Relaxed point defects in Ag2ZnSnS4 (I-4)

Each is one defect in a periodic cell, named by the atoms that it adds and removes. Nearby atoms may have rearranged, and its site needn't be the most stable one. Unless it was free, the lattice is the bulk crystal's, which may come from another functional.

One S vacancy (Ag12S23Sn6Zn6, charge +2), loosely relaxed in r2SCAN:
47
Lattice="2.9091 -8.7273 -5.4308 2.9091 8.7273 -5.4308 8.7273 -2.9091 5.4308" pbc="T T T"
Ag 5.887 -3.077 -8.156
Sn 8.688 -0.006 -8.168
S 4.399 1.222 -6.823
S 4.386 -4.497 -6.69
S 7.319 -1.434 -6.741
Zn 5.497 -0.489 -5.822
Ag 8.81 -3.196 -5.539
Ag 2.891 -2.876 -5.378
Zn 11.649 -0.068 -5.405
Ag 2.928 8.631 -5.437
Zn 5.673 -5.878 -5.304
S 4.521 4.302 -4.295
S 10.3 -1.575 -4.215
S 13 -4.483 -4.089
S 7.089 -4.411 -4.113
S 4.379 -7.275 -4.029
S 4.459 -1.359 -4.028
Sn 11.613 -3.01 -2.773
Ag 2.865 -5.72 -2.67
Sn 5.844 -2.862 -2.725
Ag 2.856 0.163 -2.655
Ag 8.631 -5.806 -2.6
Ag 9.23 -0.324 -2.369
Sn 5.329 3.599 -2.185
S 7.52 4.187 -1.492
S 1.541 -1.588 -1.364
S 10.208 -10.036 -1.266
S 7.285 -7.536 -1.289
S 4.376 -4.194 -1.318
S 10.124 -4.21 -1.293
S 7.303 -1.519 -1.334
S 10.167 1.681 -1.336
S 4.31 1.679 -1.22
Ag 6.283 -5.507 -0.429
Ag 11.573 -0.09 -0.174
Zn 2.946 -2.868 -0.036
Zn 8.74 -2.83 -0.006
Ag 5.84 0.032 0.053
Zn 8.729 2.855 0.069
S 9.995 -7.315 1.31
S 7.445 -4.237 1.338
S 4.193 -1.441 1.279
S 10.026 -1.406 1.319
S 7.372 1.533 1.375
Ag 5.878 -2.713 2.642
Sn 8.753 -5.768 2.674
Sn 8.708 0.041 2.743

One S vacancy (Ag12S23Sn6Zn6, charge -2), loosely relaxed in r2SCAN:
47
Lattice="2.9091 -8.7273 -5.4308 2.9091 8.7273 -5.4308 8.7273 -2.9091 5.4308" pbc="T T T"
Ag 5.694 -2.944 -8.21
Sn 8.634 -0.029 -8.194
Ag 5.622 2.802 -8.124
S 7.287 -1.449 -6.772
S 4.292 -4.505 -6.716
S 5.322 1.864 -5.864
Zn 5.712 -0.264 -5.704
Zn 5.731 -5.872 -5.484
Ag 8.695 -3.178 -5.438
Zn 11.515 -0.084 -5.441
Ag 3.076 2.931 -5.347
Zn 5.737 5.779 -5.347
S 10.225 -1.544 -4.265
S 4.458 -1.43 -4.161
S 4.393 -7.262 -4.117
S 7.004 -4.437 -4.105
S 12.87 -4.411 -4.092
S 4.614 4.46 -3.884
Sn 6.124 2.518 -3.039
Ag 8.707 -5.778 -2.693
Sn 5.8 -2.855 -2.741
Ag 2.919 0.098 -2.694
Sn 11.619 2.872 -2.702
Sn 11.84 -2.625 -2.56
Ag 8.591 5.87 -2.64
Ag 9.156 -0.277 -2.458
S 7.245 -7.471 -1.374
S 10.082 -4.161 -1.373
S 4.306 -4.137 -1.354
S 1.514 -1.624 -1.379
S 4.287 1.708 -1.358
S 7.29 4.161 -1.383
S 10.137 -10.028 -1.326
S 7.285 -1.552 -1.322
S 10.184 1.593 -1.237
Ag 6.151 -5.504 -0.396
Ag 5.744 0.107 -0.106
Ag 11.46 -5.786 -0.049
Zn 8.733 -2.932 -0.012
Zn 8.672 3.009 -0.011
Ag 11.568 5.694 0.004
S 9.957 -7.378 1.308
S 4.195 -1.427 1.266
S 10.012 -1.428 1.27
S 7.376 1.492 1.288
S 7.405 -4.294 1.393
Sn 8.676 0.023 2.685

One S vacancy (Ag12S23Sn6Zn6, charge +1, atomic moments summing to 0.7 μB), relaxed in r2SCAN:
47
Lattice="2.9091 -8.7273 -5.4308 2.9091 8.7273 -5.4308 8.7273 -2.9091 5.4308" pbc="T T T"
Ag 5.886 -3.067 -8.246
Sn 8.683 -0.02 -8.165
Ag 5.768 3.005 -8.079
S 4.399 1.218 -6.798
S 4.404 -4.52 -6.694
S 7.329 -1.439 -6.729
Zn 5.514 -0.492 -5.821
Ag 8.908 -3.111 -5.427
Ag 2.915 -2.889 -5.403
Ag 2.93 8.641 -5.44
Zn 5.722 -5.955 -5.347
S 4.561 4.254 -4.355
S 10.368 -1.503 -4.168
S 12.991 -4.487 -4.106
S 7.082 -4.409 -4.123
S 4.381 -7.266 -4.014
S 4.466 -1.369 -4.037
Sn 11.643 -3.008 -2.772
Sn 5.837 -2.884 -2.731
Ag 2.857 0.181 -2.681
Ag 8.631 -5.804 -2.638
Ag 9.205 -0.326 -2.332
Sn 5.138 3.774 -2.017
S 7.509 4.137 -1.493
S 1.535 -1.568 -1.388
S 10.212 -10.044 -1.297
S 7.293 -7.532 -1.298
S 4.36 -4.178 -1.311
S 10.137 -4.217 -1.313
S 7.291 -1.539 -1.329
S 10.165 1.68 -1.336
S 4.319 1.593 -1.232
Ag 6.275 -5.5 -0.445
Ag 11.583 -0.069 -0.143
Zn 8.788 -8.768 -0.001
Zn 2.887 -2.88 -0.018
Zn 8.729 -2.861 -0.021
Zn 8.687 2.879 0.024
Ag 5.846 0.038 0.062
S 10.014 -7.296 1.313
S 7.435 -4.241 1.337
S 4.18 -1.454 1.278
S 10.01 -1.422 1.287
S 7.392 1.523 1.38
Sn 8.741 -5.766 2.684
Ag 5.816 -2.763 2.686
Sn 8.731 0.038 2.734

One S vacancy (Ag12S23Sn6Zn6, charge -1, atomic moments summing to 0.7 μB), loosely relaxed in r2SCAN:
47
Lattice="2.9091 -8.7273 -5.4308 2.9091 8.7273 -5.4308 8.7273 -2.9091 5.4308" pbc="T T T"
Sn 8.672 -0.021 -8.197
Ag 5.627 -2.839 -8.117
Ag 5.649 2.737 -8.033
S 4.308 -4.521 -6.718
S 7.339 -1.449 -6.746
S 5.129 1.725 -5.797
Zn 5.701 -0.395 -5.65
Zn 5.777 -5.874 -5.507
Ag 8.796 -3.146 -5.392
Zn 11.58 -0.057 -5.438
Zn 5.755 5.839 -5.39
Ag 2.959 3.004 -5.337
S 12.867 -4.39 -4.151
S 10.284 -1.502 -4.226
S 4.432 -7.251 -4.116
S 7.052 -4.447 -4.129
S 4.442 -1.499 -4.11
S 4.488 4.58 -3.959
Sn 5.929 2.694 -3.139
Ag 8.734 -5.762 -2.671
Sn 5.812 -2.923 -2.728
Ag 2.898 0.087 -2.716
Sn 11.64 2.883 -2.724
Sn 11.888 -2.644 -2.594
Ag 8.598 5.823 -2.63
Ag 9.153 -0.317 -2.396
S 7.238 4.106 -1.45
S 7.28 -7.468 -1.365
S 10.151 -4.123 -1.379
S 1.507 -1.593 -1.392
S 4.324 1.689 -1.428
S 10.131 -10.04 -1.349
S 4.294 -4.179 -1.324
S 7.267 -1.579 -1.318
S 10.149 1.628 -1.293
Ag 6.174 -5.512 -0.393
Ag 11.453 -5.809 -0.052
Ag 5.751 0.109 -0.087
Zn 8.744 -2.93 -0.023
Zn 8.643 2.981 -0.032
Ag 11.591 5.741 -0.007
S 4.223 -1.432 1.267
S 10.003 -1.433 1.274
S 7.376 1.5 1.294
S 10.009 -7.402 1.355
S 7.425 -4.292 1.374
Sn 8.677 0.02 2.684

One Ag vacancy (Ag11S24Sn6Zn6, charge -1), relaxed in r2SCAN:
47
Lattice="2.9091 -8.7273 -5.4308 2.9091 8.7273 -5.4308 8.7273 -2.9091 5.4308" pbc="T T T"
Ag 5.82 -2.903 -8.145
S 7.255 -1.298 -6.76
S 4.477 1.35 -6.849
S 4.399 -4.514 -6.739
Zn 5.788 0.024 -5.484
Ag 2.975 2.859 -5.491
Ag 2.949 -8.673 -5.355
Zn 5.786 -5.854 -5.386
Ag 2.867 -2.952 -5.351
Ag 8.732 -2.904 -5.431
S 7.121 -4.384 -4.122
S 12.929 -4.388 -4.117
S 4.534 -1.426 -4.131
S 10.347 -1.446 -4.116
S 7.124 1.422 -4.132
S 4.524 4.4 -4.135
S 4.468 -7.167 -4.017
Sn 5.8 -8.701 -2.754
Ag 8.698 -5.824 -2.698
Sn 5.791 -2.933 -2.699
Sn 11.666 -2.892 -2.679
Ag 2.907 -0.024 -2.715
Ag 8.753 0.01 -2.727
Sn 5.816 2.905 -2.743
S 4.255 -4.264 -1.435
S 10.146 -10.012 -1.298
S 7.289 -7.441 -1.302
S 10.154 -4.223 -1.312
S 1.455 -1.596 -1.304
S 7.312 -1.601 -1.338
S 4.325 1.619 -1.325
S 10.164 1.613 -1.314
S 7.299 4.198 -1.326
Ag 5.771 -5.762 -0.064
Zn 2.949 -2.935 -0.073
Zn 8.723 -2.912 -0.008
Ag 5.815 -0.001 0
Zn 8.735 2.904 -0.004
Zn 8.749 -8.676 0.054
S 7.414 -4.337 1.313
S 4.208 -1.497 1.308
S 10.036 -1.473 1.306
S 7.426 1.482 1.326
S 10.086 -7.377 1.426
Sn 8.752 -5.841 2.684
Ag 5.822 -2.898 2.727
Sn 8.734 -0.002 2.729

One Sn vacancy (Ag12S24Sn5Zn6, charge -4), relaxed in r2SCAN:
47
Lattice="2.9091 -8.7273 -5.4308 2.9091 8.7273 -5.4308 8.7273 -2.9091 5.4308" pbc="T T T"
Ag 5.934 -3.111 -8.299
Sn 8.733 -0.065 -8.139
Ag 5.774 2.936 -8.002
S 7.252 -1.385 -6.773
S 4.376 -4.539 -6.698
S 4.369 1.258 -6.671
Ag 8.866 -3.06 -5.56
Zn 5.869 -5.993 -5.469
Ag 2.913 -2.882 -5.427
Zn 6.017 0.028 -5.366
Zn 11.623 -0.018 -5.448
Zn 5.652 5.82 -5.37
Ag 2.909 8.686 -5.402
Ag 8.588 2.796 -5.281
Ag 3.02 3.059 -5.285
S 7.075 -4.37 -4.142
S 4.523 -1.416 -4.134
S 10.332 -1.427 -4.099
S 4.704 4.326 -4.061
S 4.465 -7.251 -4.016
S 12.981 -4.458 -4.042
S 6.971 1.482 -4.021
Ag 8.616 0.088 -2.891
Ag 8.727 -5.816 -2.819
Sn 5.8 -2.901 -2.717
Sn 11.686 -2.898 -2.727
Sn 11.58 2.91 -2.718
Ag 3.059 0.132 -2.556
Ag 8.604 5.735 -2.541
S 10.135 -4.196 -1.358
S 1.485 -1.549 -1.434
S 4.398 1.802 -1.413
S 7.248 4.049 -1.428
S 10.158 -10.041 -1.344
S 7.313 -7.421 -1.345
S 4.336 -4.151 -1.275
S 7.285 -1.583 -1.314
S 10.148 1.578 -1.329
Ag 5.677 0.166 -0.125
Zn 8.687 3.038 -0.106
Zn 8.708 -2.883 -0.017
S 10.018 -7.306 1.319
S 7.406 -4.342 1.267
S 4.236 -1.469 1.288
S 10.042 -1.478 1.296
S 7.466 1.463 1.274
Sn 8.755 0.019 2.698

One Sn vacancy (Ag12S24Sn5Zn6, charge -3, atomic moments summing to 0.7 μB), relaxed in r2SCAN:
47
Lattice="2.9091 -8.7273 -5.4308 2.9091 8.7273 -5.4308 8.7273 -2.9091 5.4308" pbc="T T T"
Ag 5.818 -0.022 -10.842
Ag 5.955 -3.111 -8.288
Sn 8.728 -0.049 -8.142
Ag 5.786 2.931 -8.023
S 7.254 -1.379 -6.765
S 4.395 -4.535 -6.713
S 4.371 1.27 -6.678
Ag 8.868 -3.054 -5.567
Zn 5.875 -5.971 -5.474
Ag 2.922 -2.893 -5.425
Zn 5.982 0.033 -5.373
Zn 11.622 -0.013 -5.444
Zn 5.699 5.793 -5.362
Ag 8.617 2.829 -5.324
Ag 2.938 3.028 -5.328
S 7.089 -4.369 -4.15
S 4.519 -1.403 -4.128
S 10.319 -1.432 -4.101
S 7.036 1.471 -4.05
S 4.647 4.276 -4.117
S 4.474 -7.242 -4.03
S 12.999 -4.442 -4.035
Ag 8.723 -5.824 -2.81
Ag 8.652 0.09 -2.832
Sn 5.809 -2.897 -2.732
Sn 11.673 -2.903 -2.717
Sn 11.601 2.92 -2.712
Ag 3.012 0.137 -2.571
Ag 8.581 5.744 -2.528
S 1.505 -1.566 -1.389
S 4.396 1.753 -1.398
S 7.227 4.04 -1.44
S 10.153 -10.034 -1.342
S 7.306 -7.416 -1.338
S 4.342 -4.155 -1.287
S 10.135 -4.208 -1.349
S 7.289 -1.585 -1.318
S 10.133 1.614 -1.313
Ag 5.705 0.136 -0.111
Zn 8.674 3.072 -0.081
Zn 8.702 -2.899 -0.018
S 10.019 -7.305 1.324
S 7.403 -4.329 1.302
S 4.23 -1.473 1.291
S 10.029 -1.489 1.301
S 7.468 1.475 1.272
Sn 8.746 0.023 2.701

One interstitial S atom (Ag12S25Sn6Zn6, charge -2), loosely relaxed in r2SCAN:
49
Lattice="2.9091 -8.7273 -5.4308 2.9091 8.7273 -5.4308 8.7273 -2.9091 5.4308" pbc="T T T"
Ag 5.722 2.847 -8.21
Ag 5.829 -3.008 -8.109
S 4.397 -4.605 -6.772
S 7.159 -1.368 -6.825
S 4.439 1.21 -6.744
S 9.408 0.792 -5.58
Ag 3.058 -2.95 -5.406
Ag 8.753 -2.776 -5.424
Zn 5.919 -0.031 -5.406
Zn 5.727 5.681 -5.367
Zn 5.73 -5.868 -5.327
S 13.076 -4.476 -4.162
S 6.99 -4.232 -4.218
S 10.565 -1.578 -4.153
S 4.483 -1.365 -4.086
S 4.387 4.255 -4.126
S 4.541 -7.303 -3.987
S 6.997 1.458 -3.969
Ag 8.862 -0.104 -2.902
S 8.254 -7.686 -2.821
Sn 11.738 -3.031 -2.751
Sn 5.768 -2.84 -2.691
Ag 8.716 5.855 -2.679
Ag 2.943 -0.041 -2.551
Sn 5.702 2.887 -2.616
Sn 6.002 -8.628 -2.493
Ag 8.459 -5.308 -2.536
S 10.233 1.623 -1.531
S 4.263 -4.232 -1.383
S 7.329 -1.567 -1.354
S 10.279 -10.059 -1.339
S 10.247 -4.245 -1.255
S 1.495 -1.716 -1.332
S 7.266 4.207 -1.298
S 4.282 1.591 -1.159
Zn 8.746 -8.333 -0.576
Ag 5.958 -5.56 -0.177
Ag 11.583 -0.053 -0.187
Zn 8.888 2.97 -0.159
Zn 8.802 -2.844 -0.053
Ag 0.112 0.004 -0.011
Ag 5.679 -0.16 0.121
S 7.855 1.222 0.863
S 10.072 -7.347 1.135
S 7.492 -4.226 1.306
S 10.214 -1.605 1.31
S 4.041 -1.675 1.384
Sn 8.821 -5.835 2.534
Sn 8.821 -0.082 2.587

One interstitial S atom (Ag12S25Sn6Zn6, charge -1, atomic moments summing to 0.8 μB), relaxed in r2SCAN:
49
Lattice="2.9091 -8.7273 -5.4308 2.9091 8.7273 -5.4308 8.7273 -2.9091 5.4308" pbc="T T T"
Ag 5.723 2.862 -8.226
Ag 5.789 -3.018 -8.132
Sn 8.828 0.016 -7.978
S 7.162 -1.409 -6.811
S 4.433 1.219 -6.781
S 4.433 -4.627 -6.731
S 9.473 0.88 -5.688
Ag 3.064 -2.951 -5.432
Ag 8.775 -2.82 -5.419
Zn 5.875 -0.044 -5.448
Zn 5.733 5.685 -5.418
Zn 5.794 -5.899 -5.328
S 13.054 -4.489 -4.189
S 7.006 -4.228 -4.204
S 10.563 -1.562 -4.184
S 4.471 -1.35 -4.097
S 6.989 1.484 -4.072
S 4.418 4.271 -4.12
S 4.542 -7.301 -3.997
Ag 8.779 -0.1 -3.108
Sn 11.738 -3.038 -2.768
S 8.194 -7.709 -2.689
Sn 5.776 -2.807 -2.7
Ag 8.694 5.822 -2.701
Ag 8.552 -5.307 -2.618
Ag 2.921 0.01 -2.573
Sn 5.712 2.867 -2.625
S 10.183 1.558 -1.559
S 4.259 -4.208 -1.426
S 1.484 -1.704 -1.356
S 7.323 -1.5 -1.357
S 10.283 -10.116 -1.342
S 10.248 -4.224 -1.258
S 7.274 4.18 -1.311
S 4.352 1.537 -1.138
Zn 8.788 -8.547 -0.396
Ag 11.625 -0.019 -0.186
Zn 8.888 2.912 -0.197
Ag 5.847 -5.502 -0.081
Zn 8.786 -2.816 -0.076
Ag 0.125 -0.034 0.026
Ag 5.853 -0.123 0.373
S 7.751 1.417 1.142
S 10.074 -7.323 1.156
S 7.5 -4.218 1.295
S 4.065 -1.665 1.331
S 10.189 -1.546 1.281
Sn 8.786 -5.839 2.552
Sn 8.839 -0.086 2.647

One interstitial Ag atom (Ag13S24Sn6Zn6, charge +1), relaxed in r2SCAN:
49
Lattice="2.9091 -8.7273 -5.4308 2.9091 8.7273 -5.4308 8.7273 -2.9091 5.4308" pbc="T T T"
Ag 4.408 -2.901 -8.007
Ag 7.153 -2.932 -8.022
S 4.332 1.356 -6.797
S 4.194 -4.757 -6.59
S 7.353 -1.086 -6.602
Ag 8.77 -2.954 -5.482
Ag 8.704 2.865 -5.451
Zn 5.907 -5.883 -5.424
Zn 5.657 0.05 -5.431
S 12.822 -4.205 -4.266
S 4.543 4.183 -4.276
S 7.125 -4.375 -4.174
S 4.457 -1.462 -4.166
S 10.226 -1.338 -4.156
S 7.117 1.353 -4.164
S 4.53 -7.22 -4.106
Ag 8.758 -5.773 -2.797
Sn 5.793 -2.924 -2.766
Sn 11.52 -2.789 -2.755
Ag 8.634 5.753 -2.751
Sn 5.894 -8.641 -2.735
Ag 2.888 -5.795 -2.74
Ag 2.848 -0.088 -2.726
Ag 8.67 0.013 -2.666
Sn 5.833 2.784 -2.748
Sn 11.59 2.886 -2.734
S 7.374 -7.342 -1.358
S 4.339 -4.236 -1.354
S 10.1 -4.167 -1.364
S 4.289 1.533 -1.379
S 10.025 -10.136 -1.315
S 1.439 -1.657 -1.31
S 7.254 -1.628 -1.346
S 10.108 1.604 -1.316
S 7.254 4.141 -1.347
Ag 11.526 -5.772 -0.051
Zn 2.911 -2.943 -0.065
Ag 0.106 0.078 -0.072
Zn 8.703 -8.709 -0.026
Zn 8.63 -2.95 -0.02
Ag 11.445 -0.096 -0.033
Ag 5.779 -0.033 -0.029
Zn 8.677 2.87 -0.013
S 10 -7.308 1.308
S 7.361 -4.372 1.307
S 9.953 -1.578 1.327
S 4.168 -1.504 1.299
S 7.392 1.426 1.299
Sn 8.593 -0.146 2.701

One interstitial Zn atom (Ag12S24Sn6Zn7, charge +2), loosely relaxed in r2SCAN:
49
Lattice="2.9091 -8.7273 -5.4308 2.9091 8.7273 -5.4308 8.7273 -2.9091 5.4308" pbc="T T T"
Ag 5.815 -0.115 -10.772
Ag 5.804 -2.891 -8.204
Sn 8.466 0.011 -8.163
Ag 5.772 2.961 -8.12
S 4.397 1.315 -6.762
S 4.468 -4.466 -6.71
S 7.149 -1.332 -6.71
Zn 5.856 -5.815 -5.422
Ag 2.952 -2.916 -5.4
Ag 8.684 -2.887 -5.42
Zn 5.753 0.01 -5.402
Ag 2.959 2.951 -5.448
Zn 11.606 -0.003 -5.266
Ag 8.702 2.963 -5.318
S 4.41 -7.187 -4.177
S 7.142 -4.405 -4.11
S 12.876 -4.417 -4.119
S 10.291 -1.451 -4.102
S 4.511 -1.44 -4.086
S 7.133 1.407 -4.137
S 4.537 4.435 -4.127
Zn 8.714 -8.73 -2.91
Sn 5.824 2.91 -2.766
Ag 8.755 -5.682 -2.682
Sn 5.841 -2.913 -2.726
Sn 11.628 -2.904 -2.697
Ag 2.939 -0.025 -2.688
Ag 8.715 0.012 -2.705
Sn 11.631 2.907 -2.688
Ag 8.723 5.663 -2.733
S 10.118 -9.939 -1.417
S 7.296 -7.515 -1.431
S 4.374 -4.237 -1.332
S 10.195 -4.216 -1.268
S 1.496 -1.595 -1.315
S 7.342 -1.635 -1.322
S 4.332 1.63 -1.346
S 10.128 1.6 -1.309
S 7.238 4.226 -1.305
Ag 5.842 0.005 -0.208
Zn 2.907 -2.976 -0.102
Zn 8.716 2.962 -0.093
Zn 8.764 -2.909 0.005
S 10.025 -7.269 1.309
S 7.463 -4.343 1.302
S 10.132 -1.512 1.284
S 4.176 -1.392 1.366
S 7.448 1.398 1.391
Sn 8.965 -0.015 2.722

One interstitial Zn atom (Ag12S24Sn6Zn7, charge +1, atomic moments summing to 0.7 μB), relaxed in r2SCAN:
49
Lattice="2.9091 -8.7273 -5.4308 2.9091 8.7273 -5.4308 8.7273 -2.9091 5.4308" pbc="T T T"
Ag 5.869 -2.797 -8.248
Sn 8.336 0.073 -8.184
Ag 5.82 2.907 -8.08
S 4.469 -4.387 -6.821
S 4.413 1.297 -6.716
S 7.125 -1.425 -6.584
Zn 5.804 -5.756 -5.486
Ag 2.952 -2.933 -5.41
Ag 8.735 -2.897 -5.356
Zn 5.74 -0.065 -5.367
Ag 2.964 2.961 -5.436
Ag 2.882 8.622 -5.376
Zn 11.662 0.052 -5.277
Ag 8.739 2.903 -5.328
S 4.26 -7.045 -4.381
S 7.135 -4.437 -4.106
S 12.871 -4.402 -4.141
S 10.348 -1.422 -4.097
S 7.112 1.396 -4.131
S 4.561 4.44 -4.136
S 4.464 -1.456 -4.017
Zn 8.618 -8.731 -2.898
Sn 5.825 2.913 -2.758
Ag 8.67 5.624 -2.806
Ag 8.767 -5.714 -2.661
Sn 5.846 -2.941 -2.723
Sn 11.656 -2.888 -2.692
Ag 2.907 0.007 -2.654
Ag 8.726 0.013 -2.723
Sn 11.66 2.905 -2.68
S 10.09 -9.933 -1.466
S 7.377 -7.489 -1.36
S 4.405 -4.268 -1.31
S 10.211 -4.205 -1.276
S 1.51 -1.613 -1.285
S 7.351 -1.638 -1.339
S 4.333 1.649 -1.335
S 10.139 1.6 -1.312
S 7.249 4.213 -1.292
Ag 5.786 -0.044 -0.18
Zn 2.977 -2.961 -0.079
Zn 8.708 2.93 -0.074
Zn 8.764 -2.911 -0.002
S 7.482 -4.359 1.302
S 10.12 -1.501 1.287
S 7.433 1.395 1.346
S 10.09 -7.277 1.374
S 4.211 -1.452 1.35
Sn 8.929 0.002 2.712

One interstitial Sn atom (Ag12S24Sn7Zn6, charge +4), loosely relaxed in r2SCAN:
49
Lattice="2.9091 -8.7273 -5.4308 2.9091 8.7273 -5.4308 8.7273 -2.9091 5.4308" pbc="T T T"
Ag 5.897 0.031 -10.733
Ag 7.174 -2.843 -8.216
Ag 5.787 2.934 -8.029
S 4.206 -4.639 -6.709
S 7.23 -1.049 -6.716
S 4.239 1.399 -6.732
Ag 8.585 -2.797 -5.455
Zn 5.862 -5.81 -5.415
Zn 5.606 0.065 -5.392
Ag 8.704 2.864 -5.415
Zn 11.54 0.036 -5.33
S 4.628 4.184 -4.372
S 12.817 -4.315 -4.185
S 4.456 -1.5 -4.17
S 7.12 1.35 -4.155
S 4.484 -7.126 -4.076
S 7.163 -4.382 -4.136
S 10.209 -1.427 -4.09
Ag 8.746 -5.891 -2.849
Sn 5.878 -8.565 -2.737
Sn 5.838 -2.901 -2.742
Ag 2.952 -0.13 -2.683
Ag 8.663 -0.008 -2.694
Sn 5.79 2.734 -2.734
Sn 11.47 -2.862 -2.638
S 7.058 4.351 -1.449
S 7.382 -7.332 -1.307
S 10.077 -4.284 -1.316
S 4.387 -4.21 -1.321
S 1.416 -1.586 -1.269
S 7.272 -1.572 -1.299
S 4.297 1.532 -1.288
S 10.066 1.674 -1.344
S 9.922 -10.237 -1.113
Zn 8.667 3.244 -0.402
Zn 3.027 -2.785 -0.142
Ag 11.535 -5.858 -0.006
Zn 8.631 -2.964 -0.039
Ag 11.372 -0.142 0.12
Ag 5.971 0.126 0.099
S 7.356 -4.353 1.312
S 4.222 -1.375 1.291
S 10.032 -7.343 1.368
S 9.936 -1.651 1.44
S 7.7 1.491 1.446
Sn 10.453 1.982 1.764
Ag 5.748 -2.916 2.605
Sn 8.741 -5.783 2.678
Sn 8.474 -0.348 2.885

One interstitial Sn atom (Ag12S24Sn7Zn6, charge +2), loosely relaxed in r2SCAN:
49
Lattice="2.9091 -8.7273 -5.4308 2.9091 8.7273 -5.4308 8.7273 -2.9091 5.4308" pbc="T T T"
Ag 5.693 -1.225 -8.327
S 4.408 1.224 -6.843
S 4.32 -4.684 -6.722
S 7.377 -1.297 -6.687
Ag 2.934 -2.934 -5.477
Zn 5.861 -5.916 -5.41
Ag 8.812 -3.027 -5.382
Zn 5.819 -0.037 -5.386
Zn 11.597 -0.009 -5.409
Ag 2.928 2.622 -5.388
S 12.573 -4.071 -4.404
S 4.718 4.17 -4.253
S 7.113 -4.419 -4.173
S 4.546 -7.264 -4.054
S 4.506 -1.473 -4.148
S 10.141 -1.293 -4.115
S 7.175 1.362 -4.143
Sn 2.336 4.873 -3.648
Ag 8.727 -5.776 -2.766
Sn 5.949 -8.707 -2.708
Ag 2.893 -5.793 -2.726
Sn 5.826 -2.949 -2.749
Sn 11.38 -2.775 -2.708
Ag 2.891 -0.119 -2.72
Sn 5.869 2.727 -2.673
Ag 8.668 5.734 -2.73
Ag 8.631 0.041 -2.571
S 10.033 -10.151 -1.263
S 7.382 -7.379 -1.327
S 4.353 -4.247 -1.348
S 10.12 -4.246 -1.298
S 1.455 -1.668 -1.293
S 7.286 -1.673 -1.303
S 4.294 1.5 -1.339
S 10.226 1.536 -1.288
S 7.283 4.116 -1.337
Zn 2.99 -2.889 -0.074
Ag 0.139 0.068 -0.054
Zn 8.636 2.753 -0.085
Ag 5.824 -5.852 -0.035
Zn 8.653 -3.007 0.014
Ag 5.826 -0.047 -0.009
S 10.052 -7.327 1.273
S 7.376 -4.4 1.348
S 4.235 -1.528 1.319
S 9.968 -1.586 1.358
S 7.401 1.42 1.35
Sn 8.742 -5.867 2.674
Sn 8.567 -0.177 2.751

One interstitial Sn atom (Ag12S24Sn7Zn6, charge +1, atomic moments summing to 0.7 μB), loosely relaxed in r2SCAN:
49
Lattice="2.9091 -8.7273 -5.4308 2.9091 8.7273 -5.4308 8.7273 -2.9091 5.4308" pbc="T T T"
Ag 5.738 -1.317 -8.43
S 4.421 1.214 -6.864
S 7.366 -1.294 -6.692
S 4.305 -4.661 -6.505
Ag 8.707 2.861 -5.456
Zn 5.907 -5.889 -5.374
Ag 8.844 -3.006 -5.409
Ag 2.924 -2.891 -5.378
Zn 5.819 -0.038 -5.411
Ag 2.899 2.562 -5.41
S 12.558 -4.031 -4.484
S 4.668 4.123 -4.273
S 7.159 -4.386 -4.147
S 4.52 -1.429 -4.101
S 10.176 -1.273 -4.122
S 7.176 1.332 -4.127
S 4.576 -7.26 -4.044
Sn 2.232 4.792 -3.53
Sn 5.942 -8.721 -2.692
Ag 2.902 -5.796 -2.734
Ag 8.698 -5.779 -2.728
Sn 5.829 -2.943 -2.746
Sn 11.416 -2.796 -2.742
Ag 2.842 -0.144 -2.684
Sn 5.844 2.728 -2.705
Sn 11.606 2.851 -2.718
Ag 8.666 0.037 -2.551
S 10.136 -10.035 -1.369
S 7.276 4.146 -1.41
S 7.371 -7.399 -1.299
S 10.156 -4.274 -1.33
S 4.352 -4.246 -1.348
S 1.429 -1.689 -1.254
S 7.311 -1.702 -1.303
S 4.283 1.508 -1.343
S 10.199 1.557 -1.219
Ag 0.134 0.141 -0.082
Zn 8.561 2.787 -0.069
Zn 8.756 -8.747 -0.009
Zn 8.671 -3.069 -0.004
Zn 2.957 -2.934 -0.046
Ag 5.817 -0.094 -0.05
S 10.034 -7.311 1.31
S 7.354 -4.421 1.346
S 9.983 -1.714 1.32
S 4.212 -1.54 1.315
S 7.258 1.468 1.292
Sn 8.718 -0.033 2.622
Ag 5.822 -2.916 2.711

S in place of one Ag atom (Ag11S25Sn6Zn6, charge +1), loosely relaxed in r2SCAN:
48
Lattice="2.9091 -8.7273 -5.4308 2.9091 8.7273 -5.4308 8.7273 -2.9091 5.4308" pbc="T T T"
Ag 5.847 0.017 -10.753
S 5.056 2.694 -8.4
Ag 5.725 -3.035 -8.18
S 4.088 1.595 -6.967
S 7.18 -1.309 -6.892
S 4.412 -4.582 -6.667
Ag 8.598 -2.976 -5.601
Ag 3.115 -2.781 -5.558
Zn 11.528 -0.161 -5.54
Zn 5.903 -5.86 -5.37
Zn 6.244 -0.204 -5.165
Ag 2.815 3.113 -5.236
S 10.156 -1.489 -4.236
S 7.235 1.551 -4.174
S 4.631 -7.302 -4.109
S 7.168 -4.385 -4.085
S 12.919 -4.404 -4.113
S 4.614 -1.361 -4.08
S 4.592 4.437 -4.114
Sn 11.474 -2.954 -2.856
Sn 5.905 -8.768 -2.759
Ag 8.744 0.046 -2.773
Ag 8.712 -5.83 -2.669
Sn 5.888 -2.903 -2.659
Ag 2.936 -0.006 -2.671
Sn 5.83 2.902 -2.721
Ag 8.789 5.741 -2.702
Sn 11.616 3.01 -2.567
S 4.342 -4.193 -1.415
S 10.185 -10.088 -1.295
S 7.299 -7.443 -1.296
S 10.159 -4.213 -1.259
S 7.394 -1.55 -1.323
S 4.386 1.592 -1.314
S 10.098 1.637 -1.31
S 7.312 4.201 -1.326
S 1.542 -1.577 -1.242
Ag 5.876 -5.678 -0.136
Zn 3.042 -2.912 -0.017
Zn 8.752 -2.848 0.035
Ag 5.871 0 0.016
Zn 8.675 2.897 0.027
S 7.492 -4.352 1.306
S 4.338 -1.536 1.336
S 9.842 -7.435 1.407
S 10.08 -1.474 1.363
S 7.426 1.479 1.382
Sn 8.734 -0.014 2.757
